Relaxed structures: Pna21 CdP2(100) on F-43m BP(110)

3 cells of CdP2(100) on 6 of BP(110), with [010] along [1-1-2]; the film is strained by +2.6% and +1.1% in the plane and −1.7% along its normal. The learned potential PET-MAD placed the film on the substrate, for up to three pairs of terminations. DFT then relaxed up to 6 Å on each side of the interface, with the rest of the substrate held and the rest of the film rigid, and the same atoms of each slab alone.

The interface (84 B, 24 Cd and 132 P atoms), relaxed in r2SCAN+rVV10:
240
Lattice="3.201 4.527 0 -12.8041 9.0539 0 0 0 53.76" pbc="T T F"
P 0 1.087 6.853
P -6.402 5.614 6.853
P -3.201 5.614 6.853
P 0 5.614 6.853
P -9.603 10.141 6.853
P -6.402 10.141 6.853
B -1.599 2.029 7.324
B -8.002 6.556 7.324
B -4.801 6.556 7.324
B -1.6 6.556 7.324
B -11.203 11.083 7.324
B -8.002 11.083 7.324
B 0 0.004 8.571
P -4.801 3.427 8.594
P -1.6 3.427 8.594
P 1.601 3.427 8.594
B -6.402 4.531 8.571
B -3.201 4.531 8.571
B 0 4.531 8.571
P -11.204 7.954 8.594
P -8.002 7.954 8.594
P -4.801 7.954 8.594
B -9.603 9.058 8.571
B -6.402 9.058 8.571
P 0.001 1.128 10.192
B -1.6 2.262 10.205
P -6.401 5.655 10.192
P -3.2 5.655 10.192
P 0.001 5.655 10.192
B -8.002 6.789 10.205
B -4.801 6.789 10.205
B -1.6 6.789 10.205
P -9.602 10.182 10.192
P -6.401 10.182 10.192
B -11.203 11.316 10.205
B -8.002 11.316 10.205
B 0 0 11.798
P -4.802 3.395 11.798
P -1.601 3.395 11.798
P 1.6 3.395 11.798
B -6.402 4.527 11.798
B -3.201 4.527 11.798
B 0 4.527 11.798
P -11.204 7.922 11.798
P -8.003 7.922 11.798
P -4.802 7.922 11.798
B -9.603 9.054 11.798
B -6.402 9.054 11.798
P 0 1.132 13.398
B -1.601 2.263 13.398
B 1.601 2.263 13.398
P -6.402 5.659 13.398
P -3.201 5.659 13.398
P 0 5.659 13.398
B -8.003 6.79 13.398
B -4.802 6.79 13.398
B -1.601 6.79 13.398
P -9.603 10.186 13.398
P -6.402 10.186 13.398
B -8.003 11.317 13.398
B 0 0 14.999
P -4.802 3.395 14.999
P -1.601 3.395 14.999
P 1.6 3.395 14.999
B -6.402 4.527 14.999
B -3.201 4.527 14.999
B 0 4.527 14.999
P -11.204 7.922 14.999
P -8.003 7.922 14.999
P -4.802 7.922 14.999
B -9.603 9.054 14.999
B -6.402 9.054 14.999
P 0 1.132 16.599
B -1.601 2.263 16.599
B 1.601 2.263 16.599
P -6.402 5.659 16.599
P -3.201 5.659 16.599
P 0 5.659 16.599
B -8.003 6.79 16.599
B -4.802 6.79 16.599
B -1.601 6.79 16.599
P -9.603 10.186 16.599
P -6.402 10.186 16.599
B -8.003 11.317 16.599
B 0 0 18.2
P -4.802 3.395 18.2
P -1.601 3.395 18.2
P 1.6 3.395 18.2
B -6.402 4.527 18.2
B -3.201 4.527 18.2
B 0 4.527 18.2
P -11.204 7.922 18.2
P -8.003 7.922 18.2
P -4.802 7.922 18.2
B -9.603 9.054 18.2
B -6.402 9.054 18.2
P 0 1.132 19.801
B -1.601 2.263 19.801
B 1.601 2.263 19.801
P -6.402 5.659 19.801
P -3.201 5.659 19.801
P 0 5.659 19.801
B -8.003 6.79 19.801
B -4.802 6.79 19.801
B -1.601 6.79 19.801
P -9.603 10.186 19.801
P -6.402 10.186 19.801
B -8.003 11.317 19.801
B 0 0 21.401
P -4.802 3.395 21.401
P -1.601 3.395 21.401
P 1.6 3.395 21.401
B -6.402 4.527 21.401
B -3.201 4.527 21.401
B 0 4.527 21.401
P -11.204 7.922 21.401
P -8.003 7.922 21.401
P -4.802 7.922 21.401
B -9.603 9.054 21.401
B -6.402 9.054 21.401
P -0.011 1.13 23.01
B -1.61 2.263 23.009
B 1.587 2.266 23.001
P -0.004 5.645 23.037
P -6.394 5.666 22.999
P -3.193 5.656 23.021
B -7.999 6.789 22.975
B -4.788 6.792 23.023
B -1.593 6.79 23.018
P -9.612 10.192 22.996
P -6.399 10.192 22.975
B -8.006 11.313 22.975
P -8.004 7.935 24.542
P -8.016 12.452 24.549
P -4.79 3.393 24.639
P -1.6 3.36 24.643
P 1.591 3.369 24.622
B -6.374 4.534 24.599
B -3.198 4.526 24.639
B 3.187 4.509 24.603
P -4.794 7.954 24.629
B -9.611 9.052 24.588
B -6.398 9.056 24.556
B -0.013 4.503 24.666
B -8.001 6.803 26.102
P -6.409 10.22 26.099
B -8.005 11.306 26.097
B -1.591 2.149 26.206
P -6.403 5.728 26.186
P -9.604 10.169 26.208
B -11.211 11.289 26.218
P 0.033 1.037 26.26
P -0.008 5.619 26.324
P -3.217 5.74 26.266
B -1.591 6.787 26.251
B -4.823 6.874 26.292
B -3.216 4.302 27.475
B -3.185 8.981 27.584
P -7.978 7.906 27.675
P -7.936 12.357 27.713
P -1.61 3.309 27.77
B -9.569 8.971 27.799
B -6.57 9.25 27.767
P 1.613 3.316 27.854
B 0.005 4.425 27.895
P -1.641 7.929 27.944
P -4.879 8.175 27.914
B -9.569 13.434 27.867
P -7.332 10.697 29.106
Cd 0.576 1.357 29.491
P -9.364 9.972 29.519
Cd -7.656 6.613 29.793
P -0.29 4.721 29.996
P -5.16 7.37 30.025
Cd -2.756 3.924 30.066
P -3.966 5.896 31.114
P -8.671 8.556 31.13
P -5.032 9.189 31.233
P 0.556 3.121 31.299
P -0.251 6.435 31.295
P -2.264 6.693 32.224
P -7.05 9.571 32.196
P 2.489 3.642 32.256
Cd -10.827 7.674 32.41
Cd -5.948 4.661 32.587
Cd -1.277 1.534 32.733
Cd -2.263 5.489 34.458
Cd -6.531 8.507 34.458
Cd -10.799 11.525 34.458
P -1.894 2.926 34.76
P -6.162 5.944 34.76
P -10.431 8.962 34.76
P -0.417 6.734 35.863
P -4.685 9.752 35.863
P -8.953 12.77 35.863
P -0.065 2.713 36
P -4.333 5.731 36
P -8.601 8.749 36
P -0.157 0.852 37.1
P -4.425 3.87 37.1
P -8.693 6.888 37.1
Cd 0.513 4.87 37.408
Cd -3.755 7.888 37.408
Cd -8.023 10.906 37.408
Cd -3.228 4.109 39.334
Cd -7.497 7.127 39.334
Cd -11.765 10.145 39.334
P -0.696 4.621 39.636
P -4.964 7.639 39.636
P -9.232 10.657 39.636
P -0.601 6.481 40.736
P -4.87 9.499 40.736
P -9.137 12.517 40.736
P 0.115 2.96 40.874
P -4.153 5.978 40.874
P -8.421 8.996 40.874
P 1.836 3.681 41.975
P -2.432 6.699 41.975
P -6.7 9.717 41.975
Cd -1.737 1.716 42.278
Cd -6.005 4.734 42.278
Cd -10.274 7.752 42.278
Cd -2.265 5.476 44.187
Cd -6.533 8.493 44.187
Cd -10.801 11.511 44.187
P -1.886 2.94 44.486
P -6.154 5.958 44.486
P -10.422 8.976 44.486
P -0.455 6.812 45.561
P -4.723 9.83 45.561
P -8.991 12.848 45.561
P -0.074 2.648 45.754
P -4.342 5.666 45.754
P -8.61 8.684 45.754
Cd 0.748 4.853 46.675
Cd -3.52 7.871 46.675
Cd -7.788 10.889 46.675
P 0.026 0.869 47.006
P -4.242 3.887 47.006
P -8.51 6.905 47.006

The strained slab of Pna21 CdP2(100) alone (24 Cd and 48 P atoms), relaxed in r2SCAN+rVV10:
72
Lattice="3.201 4.527 0 -12.8041 9.0539 0 0 0 30.72" pbc="T T F"
P -0.532 4.654 6.691
P -4.8 7.672 6.691
P -9.069 10.69 6.691
Cd -3.008 4.102 7.016
Cd -7.276 7.12 7.016
Cd -11.545 10.138 7.016
P -0.632 6.43 7.954
P -4.9 9.448 7.954
P -9.168 12.466 7.954
P 0.047 3.045 8.137
P -4.221 6.062 8.137
P -8.489 9.081 8.137
P 1.82 3.679 9.225
P -2.448 6.697 9.225
P -6.716 9.715 9.225
Cd -1.763 1.699 9.523
Cd -6.031 4.717 9.523
Cd -10.299 7.735 9.523
Cd -2.295 5.484 11.45
Cd -6.563 8.502 11.45
Cd -10.831 11.52 11.45
P -1.926 2.921 11.752
P -6.194 5.939 11.752
P -10.462 8.957 11.752
P -0.448 6.729 12.854
P -4.716 9.747 12.854
P -8.984 12.765 12.854
P -0.096 2.708 12.991
P -4.364 5.726 12.991
P -8.632 8.745 12.991
P -0.188 0.847 14.091
P -4.456 3.865 14.091
P -8.724 6.883 14.091
Cd 0.482 4.865 14.4
Cd -3.786 7.883 14.4
Cd -8.055 10.901 14.4
Cd -3.26 4.104 16.326
Cd -7.528 7.122 16.326
Cd -11.796 10.14 16.326
P -0.728 4.616 16.627
P -4.996 7.634 16.627
P -9.264 10.652 16.627
P -0.633 6.476 17.728
P -4.901 9.494 17.728
P -9.169 12.512 17.728
P 0.083 2.955 17.866
P -4.185 5.973 17.866
P -8.453 8.991 17.866
P 1.805 3.676 18.967
P -2.463 6.694 18.967
P -6.732 9.712 18.967
Cd -1.769 1.711 19.269
Cd -6.037 4.729 19.269
Cd -10.305 7.747 19.269
Cd -2.296 5.471 21.178
Cd -6.564 8.489 21.178
Cd -10.832 11.507 21.178
P -1.918 2.935 21.477
P -6.186 5.953 21.477
P -10.454 8.971 21.477
P -0.486 6.807 22.552
P -4.754 9.825 22.552
P -9.022 12.843 22.552
P -0.105 2.643 22.746
P -4.373 5.661 22.746
P -8.641 8.679 22.746
Cd 0.717 4.848 23.667
Cd -3.551 7.866 23.667
Cd -7.819 10.884 23.667
P -0.005 0.864 23.998
P -4.273 3.882 23.998
P -8.541 6.9 23.998
